Relaxed point defects in K2PaSbO6 (Fm-3m)

Each is one defect in a periodic cell, named by the atoms that it adds and removes. Nearby atoms may have rearranged, and its site needn't be the most stable one. Unless it was free, the lattice is the bulk crystal's, which may come from another functional.

One O vacancy (K12O35Pa6Sb6), relaxed in r2SCAN:
59
Lattice="8.3241 4.1621 -4.1621 4.1621 -8.3241 -4.1621 -16.6483 20.8103 4.1621" pbc="T T T"
O 8.354 -4.155 -6.342
K 6.274 2.063 -6.252
O 8.388 0.019 -6.138
O 4.286 -6.211 -4.165
Sb 4.215 -4.173 -4.161
O 4.197 -2.187 -4.18
O 2.029 0.025 -4.156
Pa 4.208 -0.002 -4.187
O 6.395 0.061 -4.198
O 4.192 2.18 -4.169
O 2.153 4.158 -4.158
Sb 4.162 4.157 -4.157
O 6.202 4.159 -4.159
Pa 8.307 4.161 -4.161
O 0.004 6.321 -4.178
Sb 0.045 8.312 -4.17
O 2.025 8.3 -4.15
O 0.064 10.3 -4.181
O 4.191 6.135 -4.147
O -2.137 12.474 -4.138
O 0.022 8.316 -2.184
O -4.159 12.502 -2.159
K 2.166 -2.143 -2.133
O 0.124 0.003 -2.113
K -2.097 2.099 -2.099
K 2.137 2.143 -2.143
O -4.083 4.163 -2.054
K -2.077 6.232 -2.086
K 2.107 6.229 -2.086
K -6.239 10.41 -2.07
K -2.055 10.411 -2.067
K -6.264 14.541 -2.055
K -6.212 18.739 -2.063
O 0.005 4.133 -1.995
O -4.127 8.342 -1.975
O 0.029 12.471 -1.973
K -2.028 14.497 -2.011
O -4.039 16.641 -2.04
O -6.091 16.684 -0.061
O -1.924 4.093 0.04
Pa -4.111 4.153 0.028
O -4.089 6.337 0.041
Pa -8.273 8.296 0.009
Sb -4.109 8.323 0.011
O -4.157 10.319 0.029
O -8.245 10.378 -0.001
Sb -8.437 12.485 0.001
O -6.394 12.481 0.005
Pa -4.205 12.48 0.007
O -8.243 14.587 0.008
O -10.457 16.642 -0.025
Pa -8.278 16.673 0.002
O -8.302 18.832 0.008
Sb -8.279 20.819 0.012
O -8.201 22.85 0.007
O -6.086 8.284 0.069
O -12.413 16.607 1.987
K -10.32 14.619 2.143
O -12.405 20.803 2.061
